Relaxed point defects in InGa15N16 (I-43m)

Each is one defect in a periodic cell, named by the atoms that it adds and removes. Nearby atoms may have rearranged, and its site needn't be the most stable one. Unless it was free, the lattice is the bulk crystal's, which may come from another functional.

One interstitial N atom (Ga60In4N65, charge +1, atomic moments summing to 1.5 μB), loosely relaxed in r2SCAN:
129
Lattice="-9.0568 -9.0568 0 -9.0568 0 -9.0568 0 -9.0568 -9.0568" pbc="T T T"
N -16.838 -16.895 -16.976
N -14.706 -14.696 -16.991
N -12.474 -12.463 -16.991
N -10.274 -10.331 -16.975
Ga -15.827 -18.094 -15.84
Ga -9.076 -11.344 -15.84
N -10.166 -7.942 -15.414
N -12.367 -14.803 -14.819
N -14.808 -12.361 -14.814
N -14.712 -16.968 -14.716
N -16.988 -14.705 -14.727
N -10.203 -12.458 -14.716
N -12.464 -10.18 -14.728
N -7.953 -10.16 -14.728
N -10.187 -7.953 -14.123
In -13.586 -13.585 -13.599
Ga -11.298 -11.296 -13.59
Ga -6.808 -11.306 -13.605
Ga -6.818 -6.816 -13.59
Ga -8.916 -9.201 -13.372
N -12.472 -16.971 -12.478
N -10.2 -14.698 -12.478
N -16.978 -12.468 -12.487
N -7.924 -12.46 -12.483
N -14.703 -10.194 -12.488
N -5.654 -10.189 -12.484
N -14.816 -14.796 -12.385
N -12.375 -12.355 -12.385
N -10.188 -10.224 -12.393
N -12.517 -7.928 -12.419
N -7.892 -7.926 -12.397
N -10.186 -5.6 -12.423
Ga -11.311 -13.571 -11.32
Ga -6.812 -13.581 -11.325
Ga -9.047 -11.377 -11.317
Ga -13.587 -11.296 -11.31
Ga -4.533 -11.301 -11.326
Ga -11.358 -9.059 -11.324
Ga -6.737 -9.067 -11.319
Ga -13.624 -6.802 -11.283
Ga -9.055 -6.757 -11.325
Ga -4.542 -6.803 -11.32
Ga -11.311 -4.492 -11.285
Ga -6.818 -4.528 -11.311
N -10.28 -16.89 -10.288
N -16.887 -10.283 -10.301
N -7.834 -10.28 -10.282
N -10.281 -7.833 -10.289
N -12.48 -14.69 -10.22
N -7.933 -14.711 -10.201
N -14.709 -12.462 -10.207
N -5.651 -12.462 -10.212
N -10.195 -12.443 -10.188
N -12.462 -10.183 -10.172
N -3.403 -10.18 -10.201
N -14.722 -7.947 -10.195
N -5.672 -7.918 -10.189
N -7.932 -5.653 -10.173
N -12.474 -5.639 -10.202
N -10.168 -3.392 -10.196
Ga -11.357 -15.813 -9.105
Ga -13.593 -13.578 -9.07
Ga -4.536 -13.577 -9.069
Ga -9.05 -13.544 -9.111
Ga -15.829 -11.341 -9.075
Ga -11.353 -11.343 -9.052
Ga -6.769 -11.344 -9.072
Ga -13.594 -9.057 -9.062
In -9.059 -9.055 -9.066
Ga -4.57 -9.063 -9.112
Ga -11.348 -6.766 -9.071
Ga -6.771 -6.76 -9.053
Ga -9.057 -4.52 -9.063
N -10.19 -14.663 -8.016
N -7.94 -12.443 -7.951
N -5.669 -10.172 -7.951
N -12.454 -7.935 -7.951
N -3.451 -7.923 -8.016
N -10.18 -5.66 -7.951
N -12.475 -12.469 -7.922
N -14.734 -10.172 -7.943
N -5.646 -5.639 -7.922
N -7.942 -3.38 -7.944
N -10.28 -10.274 -7.847
N -7.839 -7.833 -7.848
Ga -8.901 -15.661 -7.017
Ga -2.45 -9.21 -7.018
Ga -11.297 -13.583 -6.828
Ga -6.801 -13.558 -6.831
Ga -13.595 -11.291 -6.829
Ga -9.067 -11.337 -6.781
Ga -4.554 -11.311 -6.831
Ga -11.347 -9.057 -6.782
Ga -6.777 -9.046 -6.781
Ga -13.58 -6.81 -6.828
Ga -9.056 -6.766 -6.782
Ga -4.531 -6.817 -6.828
Ga -11.304 -4.532 -6.828
Ga -6.823 -4.518 -6.829
N -3.291 -5.766 -5.75
N -5.758 -3.299 -5.768
N -10.201 -12.465 -5.661
N -12.473 -10.19 -5.66
N -7.94 -10.173 -5.678
N -10.18 -7.934 -5.68
N -5.649 -7.913 -5.66
N -7.924 -5.641 -5.66
In -4.547 -4.51 -4.557
Ga -9.067 -13.575 -4.542
Ga -11.303 -11.291 -4.537
Ga -6.819 -11.295 -4.546
Ga -9.062 -9.051 -4.543
Ga -13.587 -9.049 -4.543
Ga -4.538 -9.046 -4.541
Ga -11.301 -6.813 -4.548
Ga -6.823 -6.81 -4.537
Ga -9.064 -4.526 -4.543
Ga -2.386 -6.675 -4.332
N -10.179 -10.173 -3.404
N -7.941 -7.935 -3.404
N -5.748 -5.74 -3.328
N -3.316 -3.309 -3.328
Ga -9.049 -11.343 -2.308
Ga -6.771 -9.065 -2.308
Ga -11.347 -9.048 -2.303
Ga -9.066 -6.765 -2.304
Ga -6.731 -6.755 -0.053
Ga -2.3 -2.323 -0.053
In -9.05 -9.063 -0.034

One interstitial N atom (Ga60In4N65, charge +3), loosely relaxed in r2SCAN:
129
Lattice="-9.0568 -9.0568 0 -9.0568 0 -9.0568 0 -9.0568 -9.0568" pbc="T T T"
N -14.697 -14.717 -16.983
N -12.461 -12.482 -16.982
N -16.855 -16.921 -16.941
N -10.258 -10.322 -16.937
N -10.157 -7.972 -15.349
N -12.362 -14.817 -14.81
N -14.803 -12.382 -14.787
N -14.701 -16.991 -14.711
N -16.957 -14.701 -14.709
N -10.187 -12.479 -14.711
N -12.482 -10.227 -14.708
N -7.929 -10.191 -14.724
N -10.174 -7.955 -14.205
In -13.575 -13.609 -13.581
Ga -11.295 -11.346 -13.592
Ga -6.778 -6.827 -13.591
Ga -8.786 -9.335 -13.287
N -12.465 -16.988 -12.471
N -10.192 -14.715 -12.472
N -16.972 -12.485 -12.47
N -7.915 -12.48 -12.474
N -14.697 -10.212 -12.47
N -5.642 -10.207 -12.474
N -14.809 -14.816 -12.369
N -12.365 -12.373 -12.373
N -10.188 -10.222 -12.418
N -12.492 -7.953 -12.432
N -7.902 -7.934 -12.417
N -10.172 -5.633 -12.433
Ga -18.096 -11.352 -11.357
Ga -15.829 -9.085 -11.358
Ga -11.306 -13.6 -11.32
Ga -6.806 -13.601 -11.308
Ga -9.034 -11.408 -11.301
Ga -13.582 -11.319 -11.3
Ga -4.523 -11.318 -11.309
Ga -11.346 -9.076 -11.299
Ga -6.714 -9.088 -11.3
Ga -13.631 -6.813 -11.261
Ga -9.05 -6.778 -11.3
Ga -4.524 -6.818 -11.317
Ga -11.312 -4.494 -11.261
Ga -6.809 -4.544 -11.299
N -10.273 -16.906 -10.281
N -16.881 -10.299 -10.285
N -7.835 -10.286 -10.281
N -10.273 -7.851 -10.278
N -12.467 -14.712 -10.203
N -7.933 -14.734 -10.185
N -14.7 -12.483 -10.196
N -10.197 -12.459 -10.184
N -5.644 -12.479 -10.199
N -12.451 -10.198 -10.173
N -3.39 -10.191 -10.185
N -14.717 -7.971 -10.182
N -5.665 -7.926 -10.182
N -12.461 -5.664 -10.197
N -7.927 -5.675 -10.172
N -10.154 -3.407 -10.182
Ga -11.345 -15.835 -9.108
Ga -9.039 -13.545 -9.117
Ga -6.767 -11.357 -9.07
Ga -13.577 -9.078 -9.05
Ga -4.58 -9.086 -9.116
Ga -11.338 -6.787 -9.051
Ga -13.582 -4.539 -9.066
Ga -9.048 -4.548 -9.05
Ga -4.527 -4.54 -9.062
Ga -6.764 -2.305 -9.069
Ga -11.348 -11.351 -9.04
In -9.055 -9.069 -9.043
Ga -6.772 -6.774 -9.038
N -10.184 -14.698 -7.979
N -3.426 -7.939 -7.978
N -12.462 -12.489 -7.918
N -7.936 -12.458 -7.944
N -14.724 -10.191 -7.943
N -5.666 -10.189 -7.943
N -12.447 -7.953 -7.942
N -10.171 -5.679 -7.941
N -5.633 -5.661 -7.916
N -7.935 -3.4 -7.942
N -10.276 -10.291 -7.837
N -7.831 -7.849 -7.837
Ga -8.767 -15.545 -7.08
Ga -2.583 -9.359 -7.08
Ga -11.294 -13.577 -6.808
Ga -6.767 -13.55 -6.831
Ga -4.578 -11.36 -6.83
Ga -13.578 -11.304 -6.829
Ga -9.061 -11.345 -6.771
Ga -15.792 -9.067 -6.774
Ga -11.338 -9.072 -6.769
Ga -6.78 -9.065 -6.77
Ga -13.564 -6.828 -6.818
Ga -9.051 -6.788 -6.77
Ga -4.548 -6.831 -6.806
Ga -11.293 -4.559 -6.818
Ga -6.82 -4.546 -6.828
Ga -9.054 -2.328 -6.772
N -5.75 -3.317 -5.781
N -12.463 -10.212 -5.653
N -7.934 -10.192 -5.667
N -10.173 -7.951 -5.668
N -3.294 -5.773 -5.74
N -7.912 -5.661 -5.653
N -10.191 -12.48 -5.648
N -5.644 -7.936 -5.647
Ga -9.051 -13.569 -4.536
Ga -11.293 -11.3 -4.526
Ga -6.819 -11.307 -4.53
Ga -13.568 -9.069 -4.538
Ga -9.056 -9.068 -4.536
Ga -4.555 -9.077 -4.534
Ga -11.294 -6.829 -4.542
Ga -6.823 -6.83 -4.527
Ga -9.053 -4.554 -4.537
In -4.567 -4.501 -4.542
Ga -6.772 -2.293 -4.536
Ga -2.496 -6.573 -4.24
N -10.17 -10.19 -3.393
N -7.933 -7.953 -3.393
N -5.742 -5.761 -3.317
N -3.307 -3.326 -3.318
Ga -11.339 -9.063 -2.305
Ga -9.061 -6.784 -2.305
Ga -6.716 -6.768 -0.054
Ga -2.297 -2.349 -0.052
In -9.046 -9.078 -0.046

One interstitial N atom (Ga60In4N65, charge -1), relaxed in r2SCAN:
129
Lattice="-9.0568 -9.0568 0 -9.0568 0 -9.0568 0 -9.0568 -9.0568" pbc="T T T"
N -12.462 -12.505 -17.058
N -14.704 -14.715 -16.998
N -16.887 -16.889 -16.903
N -10.258 -10.273 -16.933
Ga -15.826 -18.094 -15.821
Ga -18.077 -15.803 -15.829
Ga -9.069 -11.325 -15.821
N -12.364 -14.769 -14.802
N -14.938 -12.467 -14.85
N -14.695 -16.962 -14.704
N -16.98 -14.714 -14.696
N -10.188 -12.45 -14.698
N -7.936 -10.162 -14.718
N -10.086 -7.859 -14.716
N -13.009 -10.831 -14.508
N -11.97 -9.717 -14.436
Ga -18.093 -13.581 -13.577
In -13.55 -13.452 -13.611
Ga -6.813 -11.291 -13.594
Ga -9.058 -9.042 -13.567
Ga -11.286 -6.839 -13.574
Ga -6.789 -6.784 -13.571
Ga -11.267 -11.291 -13.521
Ga -13.561 -9.066 -13.543
N -12.457 -16.963 -12.474
N -10.184 -14.696 -12.465
N -16.959 -12.456 -12.463
N -7.91 -12.464 -12.467
N -5.638 -10.188 -12.472
N -10.176 -5.64 -12.458
N -14.766 -14.759 -12.384
N -14.719 -10.182 -12.402
N -10.109 -10.165 -12.367
N -12.46 -7.875 -12.394
N -7.907 -7.916 -12.439
N -12.324 -12.374 -12.269
Ga -13.581 -15.84 -11.315
Ga -11.281 -13.586 -11.266
Ga -6.814 -13.6 -11.316
Ga -18.088 -11.343 -11.345
Ga -13.562 -11.286 -11.275
Ga -9.026 -11.34 -11.32
Ga -4.516 -11.3 -11.31
Ga -15.823 -9.06 -11.321
Ga -11.32 -9.035 -11.329
Ga -6.756 -9.048 -11.344
Ga -13.579 -6.808 -11.278
Ga -9.04 -6.758 -11.336
Ga -11.281 -4.526 -11.299
Ga -6.787 -4.517 -11.3
N -10.269 -16.885 -10.29
N -16.887 -10.279 -10.266
N -7.814 -10.267 -10.28
N -10.247 -7.817 -10.254
N -12.458 -14.702 -10.183
N -7.932 -14.728 -10.185
N -14.693 -12.458 -10.169
N -5.647 -12.476 -10.218
N -10.153 -12.447 -10.16
N -12.428 -10.158 -10.151
N -3.382 -10.171 -10.196
N -14.716 -7.933 -10.163
N -5.647 -7.918 -10.187
N -12.447 -5.65 -10.197
N -7.912 -5.65 -10.169
N -10.158 -3.388 -10.182
Ga -11.336 -15.817 -9.079
Ga -9.054 -13.591 -9.068
Ga -6.783 -11.355 -9.097
Ga -15.817 -11.336 -9.05
In -9.031 -9.051 -9.054
Ga -4.517 -9.054 -9.077
Ga -15.822 -6.777 -9.062
Ga -11.322 -6.757 -9.053
Ga -9.04 -4.517 -9.053
Ga -13.573 -13.581 -9.047
Ga -11.326 -11.337 -9.046
Ga -13.569 -9.042 -9.045
Ga -6.752 -6.763 -9.048
N -7.943 -12.457 -7.963
N -5.693 -10.173 -8.007
N -3.378 -7.925 -7.973
N -10.164 -14.723 -7.947
N -12.449 -12.463 -7.909
N -14.712 -10.163 -7.926
N -12.432 -7.919 -7.924
N -10.159 -5.648 -7.927
N -5.63 -5.647 -7.906
N -7.929 -3.379 -7.924
N -10.255 -10.269 -7.83
N -7.813 -7.832 -7.827
Ga -4.692 -11.46 -6.97
Ga -11.282 -13.599 -6.811
Ga -6.869 -13.642 -6.845
Ga -13.579 -11.293 -6.811
Ga -9.037 -11.346 -6.771
Ga -11.326 -9.053 -6.768
Ga -6.736 -9.064 -6.771
Ga -2.154 -8.944 -6.845
Ga -13.571 -6.79 -6.807
Ga -9.035 -6.764 -6.77
Ga -4.499 -6.832 -6.809
Ga -11.301 -4.501 -6.819
Ga -6.805 -4.519 -6.811
N -7.916 -10.172 -5.67
N -10.164 -7.925 -5.661
N -3.286 -5.763 -5.746
N -5.735 -3.305 -5.742
N -10.176 -12.467 -5.648
N -12.452 -10.188 -5.644
N -5.617 -7.939 -5.642
N -7.903 -5.647 -5.639
Ga -11.283 -11.3 -4.525
Ga -6.767 -11.294 -4.546
Ga -9.038 -9.057 -4.535
Ga -13.577 -9.046 -4.532
Ga -11.299 -6.789 -4.542
Ga -6.793 -6.828 -4.527
Ga -9.051 -4.52 -4.533
In -4.51 -4.542 -4.535
N -10.161 -10.172 -3.395
N -7.925 -7.939 -3.39
N -5.738 -5.752 -3.309
N -3.297 -3.312 -3.312
Ga -11.335 -9.042 -2.301
Ga -9.053 -6.769 -2.303
In -9.039 -9.046 -0.023
Ga -4.528 -4.558 -0.042
Ga -2.282 -2.285 -0.016

One interstitial N atom (Ga60In4N65, charge -3), loosely relaxed in r2SCAN:
129
Lattice="-9.0568 -9.0568 0 -9.0568 0 -9.0568 0 -9.0568 -9.0568" pbc="T T T"
N -14.684 -14.679 -16.98
N -12.493 -12.488 -16.979
N -16.678 -16.89 -16.893
N -10.282 -10.494 -16.894
N -12.361 -14.811 -14.809
N -14.805 -12.367 -14.807
N -14.686 -16.98 -14.679
N -16.99 -14.723 -14.722
N -10.193 -12.487 -14.68
N -12.449 -10.183 -14.723
N -7.932 -10.184 -14.709
N -10.17 -7.947 -14.441
In -13.586 -13.588 -13.589
Ga -9.057 -13.581 -13.582
Ga -11.299 -11.286 -13.593
Ga -6.816 -11.299 -13.593
Ga -13.569 -9.061 -13.603
Ga -4.534 -9.058 -13.581
Ga -6.829 -6.816 -13.592
Ga -9.055 -4.546 -13.603
Ga -9.045 -9.071 -13.523
Ga -11.305 -6.81 -13.544
N -12.492 -16.98 -12.487
N -10.192 -14.68 -12.487
N -16.973 -12.472 -12.471
N -7.91 -12.468 -12.469
N -14.7 -10.2 -12.471
N -5.648 -10.206 -12.468
N -14.803 -14.807 -12.366
N -12.365 -12.37 -12.367
N -10.178 -10.208 -12.416
N -12.499 -7.92 -12.439
N -7.907 -7.938 -12.415
N -10.195 -5.616 -12.439
Ga -11.348 -9.054 -11.355
Ga -9.062 -6.767 -11.355
Ga -11.299 -13.595 -11.285
Ga -6.816 -13.592 -11.3
Ga -18.103 -11.343 -11.342
Ga -13.578 -11.305 -11.303
Ga -9.051 -11.35 -11.349
Ga -4.523 -11.3 -11.3
Ga -15.829 -9.069 -11.343
Ga -6.765 -9.064 -11.349
Ga -13.6 -6.818 -11.301
Ga -4.521 -6.816 -11.285
Ga -11.298 -4.516 -11.301
Ga -6.811 -4.538 -11.303
N -10.282 -16.89 -10.495
N -16.894 -10.277 -10.276
N -7.831 -10.283 -10.283
N -10.278 -7.837 -10.278
N -12.447 -14.726 -10.18
N -7.93 -14.709 -10.185
N -14.7 -12.472 -10.198
N -5.648 -12.467 -10.206
N -10.178 -12.417 -10.208
N -12.449 -10.176 -10.175
N -3.407 -10.185 -10.185
N -14.707 -7.942 -10.199
N -5.698 -7.937 -10.208
N -7.939 -5.666 -10.174
N -12.471 -5.645 -10.199
N -10.173 -3.409 -10.199
Ga -4.534 -13.581 -9.059
Ga -9.044 -13.523 -9.071
Ga -11.347 -11.356 -9.053
Ga -15.829 -11.343 -9.068
Ga -6.766 -11.349 -9.064
Ga -13.598 -9.06 -9.061
In -9.052 -9.063 -9.065
Ga -4.591 -9.071 -9.07
Ga -15.797 -6.767 -9.059
Ga -11.348 -6.767 -9.066
Ga -6.759 -6.768 -9.053
Ga -9.055 -4.518 -9.06
Ga -4.511 -4.547 -9.06
Ga -11.349 -2.318 -9.059
In -0.025 -9.034 -9.037
Ga -2.206 -6.852 -8.986
N -10.169 -14.445 -7.949
N -12.498 -12.441 -7.92
N -7.907 -12.416 -7.937
N -14.708 -10.198 -7.942
N -5.699 -10.208 -7.937
N -12.451 -7.939 -7.939
N -3.671 -7.947 -7.946
N -1.177 -7.882 -7.878
N -10.176 -5.665 -7.939
N -5.674 -5.617 -7.92
N -7.917 -3.408 -7.942
N -10.276 -10.277 -7.838
N -7.838 -7.839 -7.838
Ga -2.21 -8.985 -6.851
Ga -6.83 -13.594 -6.816
Ga -11.304 -13.547 -6.81
Ga -9.061 -11.355 -6.768
Ga -13.6 -11.301 -6.819
Ga -4.522 -11.286 -6.816
Ga -15.8 -9.058 -6.768
Ga -11.347 -9.066 -6.768
Ga -6.76 -9.054 -6.768
Ga -0.073 -6.85 -6.849
Ga -13.597 -6.814 -6.814
Ga -9.049 -6.768 -6.768
Ga -4.569 -6.811 -6.809
Ga -11.301 -4.519 -6.814
Ga -6.814 -4.515 -6.818
Ga -9.058 -2.316 -6.768
N -7.939 -10.176 -5.665
N -10.176 -7.939 -5.664
N -3.311 -5.747 -5.746
N -5.75 -3.308 -5.741
N -10.195 -12.44 -5.616
N -12.471 -10.199 -5.645
N -5.675 -7.921 -5.616
N -7.916 -5.645 -5.645
Ga -11.297 -11.301 -4.516
Ga -6.811 -11.304 -4.537
Ga -9.054 -9.061 -4.518
Ga -11.301 -6.815 -4.518
Ga -6.814 -6.818 -4.516
In -4.526 -4.534 -4.537
N -10.172 -10.199 -3.408
N -7.916 -7.943 -3.408
N -5.748 -5.74 -3.31
N -3.319 -3.311 -3.311
Ga -11.348 -9.059 -2.317
Ga -9.056 -6.767 -2.318

One interstitial N atom (Ga60In4N65, charge +2, atomic moments summing to 0.8 μB), loosely relaxed in r2SCAN:
129
Lattice="-9.0568 -9.0568 0 -9.0568 0 -9.0568 0 -9.0568 -9.0568" pbc="T T T"
N -16.858 -16.891 -16.957
N -14.706 -14.697 -16.994
N -12.473 -12.465 -16.994
N -10.275 -10.323 -16.965
Ga -15.818 -18.095 -15.832
N -10.146 -7.956 -15.394
N -12.368 -14.803 -14.818
N -14.809 -12.363 -14.806
N -14.711 -16.965 -14.716
N -16.978 -14.691 -14.726
N -10.203 -12.463 -14.716
N -12.475 -10.197 -14.724
N -7.955 -10.162 -14.729
N -10.175 -7.947 -14.178
In -13.585 -13.591 -13.595
Ga -11.301 -11.317 -13.588
Ga -6.807 -6.813 -13.593
Ga -8.89 -9.244 -13.35
N -12.473 -16.968 -12.479
N -10.2 -14.699 -12.478
N -16.975 -12.467 -12.485
N -7.923 -12.46 -12.483
N -14.701 -10.194 -12.484
N -5.656 -10.189 -12.484
N -14.818 -14.798 -12.38
N -12.377 -12.36 -12.38
N -10.196 -10.221 -12.402
N -12.497 -7.932 -12.438
N -7.911 -7.921 -12.414
N -10.18 -5.604 -12.43
Ga -11.312 -13.579 -11.32
Ga -6.812 -13.581 -11.325
Ga -9.048 -11.383 -11.316
Ga -13.588 -11.297 -11.307
Ga -4.533 -11.299 -11.326
Ga -11.354 -9.06 -11.311
Ga -6.738 -9.068 -11.321
Ga -13.622 -6.803 -11.284
Ga -9.058 -6.758 -11.312
Ga -4.538 -6.804 -11.32
Ga -11.31 -4.487 -11.282
Ga -6.818 -4.526 -11.307
N -10.28 -16.889 -10.289
N -16.888 -10.281 -10.296
N -7.838 -10.276 -10.286
N -10.281 -7.833 -10.282
N -12.478 -14.695 -10.21
N -7.935 -14.712 -10.199
N -14.709 -12.463 -10.205
N -5.651 -12.461 -10.215
N -10.2 -12.441 -10.188
N -12.461 -10.18 -10.174
N -3.401 -10.177 -10.199
N -14.724 -7.951 -10.194
N -5.675 -7.916 -10.189
N -7.934 -5.655 -10.173
N -12.472 -5.641 -10.209
N -10.161 -3.389 -10.194
Ga -11.351 -15.817 -9.109
Ga -13.594 -13.577 -9.068
Ga -9.046 -13.531 -9.122
Ga -15.828 -11.343 -9.074
Ga -6.77 -11.342 -9.079
Ga -13.59 -9.058 -9.057
In -9.058 -9.055 -9.059
Ga -4.579 -9.069 -9.12
Ga -11.349 -6.764 -9.067
Ga -9.056 -4.525 -9.057
Ga -11.355 -11.339 -9.048
Ga -6.775 -6.759 -9.047
N -10.188 -14.664 -8.004
N -7.939 -12.441 -7.955
N -5.669 -10.174 -7.952
N -12.453 -7.934 -7.951
N -3.435 -7.929 -7.994
N -10.179 -5.661 -7.95
N -12.477 -12.466 -7.921
N -14.738 -10.168 -7.943
N -5.643 -5.64 -7.921
N -7.943 -3.379 -7.944
N -10.281 -10.273 -7.846
N -7.839 -7.833 -7.844
Ga -8.84 -15.576 -7.059
Ga -2.523 -9.29 -7.058
Ga -11.301 -13.566 -6.823
Ga -6.786 -13.543 -6.839
Ga -13.595 -11.286 -6.827
Ga -9.066 -11.332 -6.781
Ga -4.569 -11.33 -6.837
Ga -11.348 -9.056 -6.78
Ga -6.779 -9.047 -6.78
Ga -13.575 -6.81 -6.83
Ga -9.057 -6.766 -6.779
Ga -4.541 -6.814 -6.819
Ga -11.304 -4.539 -6.829
Ga -6.826 -4.521 -6.828
Ga -9.073 -2.3 -6.778
N -3.289 -5.763 -5.752
N -5.758 -3.299 -5.771
N -10.201 -12.459 -5.66
N -12.474 -10.188 -5.658
N -7.94 -10.172 -5.679
N -10.179 -7.934 -5.68
N -5.649 -7.914 -5.659
N -7.923 -5.641 -5.657
In -4.551 -4.504 -4.554
Ga -9.066 -13.559 -4.543
Ga -11.304 -11.285 -4.535
Ga -6.823 -11.29 -4.544
Ga -9.062 -9.05 -4.544
Ga -13.586 -9.048 -4.542
Ga -4.549 -9.049 -4.543
Ga -11.3 -6.814 -4.55
Ga -6.825 -6.81 -4.535
Ga -9.063 -4.53 -4.541
Ga -6.803 -2.255 -4.547
Ga -2.409 -6.633 -4.314
N -10.179 -10.17 -3.402
N -7.941 -7.934 -3.403
N -5.745 -5.742 -3.326
N -3.314 -3.309 -3.326
Ga -9.046 -11.338 -2.311
Ga -6.775 -9.066 -2.312
Ga -11.349 -9.046 -2.309
Ga -9.066 -6.765 -2.308
Ga -6.726 -6.75 -0.062
Ga -2.304 -2.333 -0.064
In -9.052 -9.061 -0.043
Ga -4.534 -4.522 -0.02

One interstitial N atom (Ga60In4N65, charge -2, atomic moments summing to 0.8 μB), loosely relaxed in r2SCAN:
129
Lattice="-9.0568 -9.0568 0 -9.0568 0 -9.0568 0 -9.0568 -9.0568" pbc="T T T"
In -9.036 -9.08 -18.045
N -14.681 -14.681 -16.98
N -12.491 -12.491 -16.98
N -16.675 -16.889 -16.908
N -10.284 -10.497 -16.907
N -12.358 -14.814 -14.801
N -14.804 -12.367 -14.803
N -14.678 -16.978 -14.678
N -16.974 -14.711 -14.726
N -10.195 -12.495 -14.678
N -12.46 -10.198 -14.726
N -7.932 -10.183 -14.732
N -10.183 -7.932 -14.56
In -13.583 -13.591 -13.588
Ga -9.066 -13.596 -13.568
Ga -11.302 -11.295 -13.592
Ga -6.819 -11.297 -13.598
Ga -9.053 -9.062 -13.585
Ga -4.52 -9.051 -13.568
Ga -11.313 -6.802 -13.589
Ga -6.82 -6.813 -13.592
N -12.468 -16.98 -12.455
N -10.193 -14.705 -12.455
N -16.973 -12.473 -12.471
N -7.917 -12.465 -12.472
N -14.699 -10.199 -12.471
N -5.651 -10.199 -12.472
N -12.481 -7.918 -12.466
N -10.197 -5.634 -12.466
N -14.799 -14.81 -12.363
N -12.363 -12.374 -12.363
N -10.177 -10.184 -12.45
N -7.931 -7.938 -12.449
Ga -9.058 -11.337 -11.363
Ga -6.779 -9.058 -11.363
Ga -11.345 -9.05 -11.362
Ga -9.065 -6.77 -11.362
Ga -9.062 -15.833 -11.322
Ga -11.303 -13.596 -11.275
Ga -6.817 -13.588 -11.304
Ga -18.102 -11.346 -11.341
Ga -13.576 -11.304 -11.303
Ga -4.528 -11.299 -11.305
Ga -15.826 -9.07 -11.342
Ga -2.283 -9.053 -11.321
Ga -13.587 -6.817 -11.316
Ga -4.519 -6.812 -11.275
Ga -11.298 -4.529 -11.316
Ga -6.811 -4.539 -11.302
N -10.267 -16.905 -10.348
N -16.884 -10.288 -10.274
N -7.837 -10.278 -10.291
N -10.279 -7.836 -10.283
N -12.448 -14.724 -10.158
N -7.925 -14.704 -10.175
N -14.698 -12.474 -10.199
N -5.65 -12.466 -10.206
N -10.178 -12.412 -10.209
N -12.445 -10.172 -10.184
N -3.412 -10.19 -10.176
N -14.697 -7.941 -10.209
N -5.704 -7.937 -10.21
N -7.943 -5.67 -10.184
N -12.468 -5.647 -10.205
N -10.174 -3.419 -10.208
Ga -9.04 -13.512 -9.076
Ga -15.819 -11.353 -9.063
Ga -11.347 -11.346 -9.056
Ga -6.771 -11.344 -9.07
Ga -13.588 -9.058 -9.066
In -9.055 -9.06 -9.066
Ga -4.603 -9.074 -9.077
Ga -15.777 -6.761 -9.074
Ga -11.347 -6.769 -9.069
Ga -6.769 -6.768 -9.057
Ga -9.057 -4.527 -9.066
Ga -4.52 -4.539 -9.051
Ga -11.354 -2.338 -9.074
Ga -2.24 -6.818 -8.933
N -10.162 -14.455 -7.944
N -12.493 -12.436 -7.921
N -7.911 -12.413 -7.937
N -14.701 -10.195 -7.946
N -5.702 -10.204 -7.937
N -3.66 -7.953 -7.943
N -12.449 -7.938 -7.94
N -10.177 -5.666 -7.94
N -5.68 -5.622 -7.921
N -7.921 -3.414 -7.946
N -10.277 -10.275 -7.837
N -1.166 -7.892 -7.814
N -7.84 -7.839 -7.837
Ga -9.055 -15.839 -6.882
Ga -2.276 -9.06 -6.882
Ga -6.816 -13.58 -6.823
Ga -11.306 -13.53 -6.807
Ga -13.594 -11.295 -6.814
Ga -9.06 -11.346 -6.765
Ga -4.535 -11.299 -6.823
Ga -15.782 -9.057 -6.768
Ga -11.346 -9.063 -6.767
Ga -6.769 -9.055 -6.766
Ga -13.587 -6.812 -6.813
Ga -9.052 -6.77 -6.767
Ga -4.585 -6.809 -6.807
Ga -11.304 -4.529 -6.814
Ga -6.821 -4.521 -6.814
Ga -9.058 -2.334 -6.768
N -3.32 -5.738 -5.764
N -7.943 -10.172 -5.656
N -10.177 -7.938 -5.66
N -5.754 -3.305 -5.747
N -10.193 -12.435 -5.615
N -12.466 -10.193 -5.638
N -5.68 -7.922 -5.615
N -7.923 -5.649 -5.639
Ga -9.052 -13.598 -4.547
Ga -11.296 -11.292 -4.507
Ga -6.813 -11.302 -4.535
Ga -9.059 -9.057 -4.511
Ga -4.517 -9.063 -4.547
Ga -11.3 -6.817 -4.514
Ga -6.824 -6.82 -4.508
In -4.531 -4.528 -4.54
N -10.177 -10.181 -3.383
N -7.934 -7.938 -3.384
N -5.749 -5.74 -3.312
N -3.319 -3.311 -3.312
Ga -4.532 -4.526 -0.009
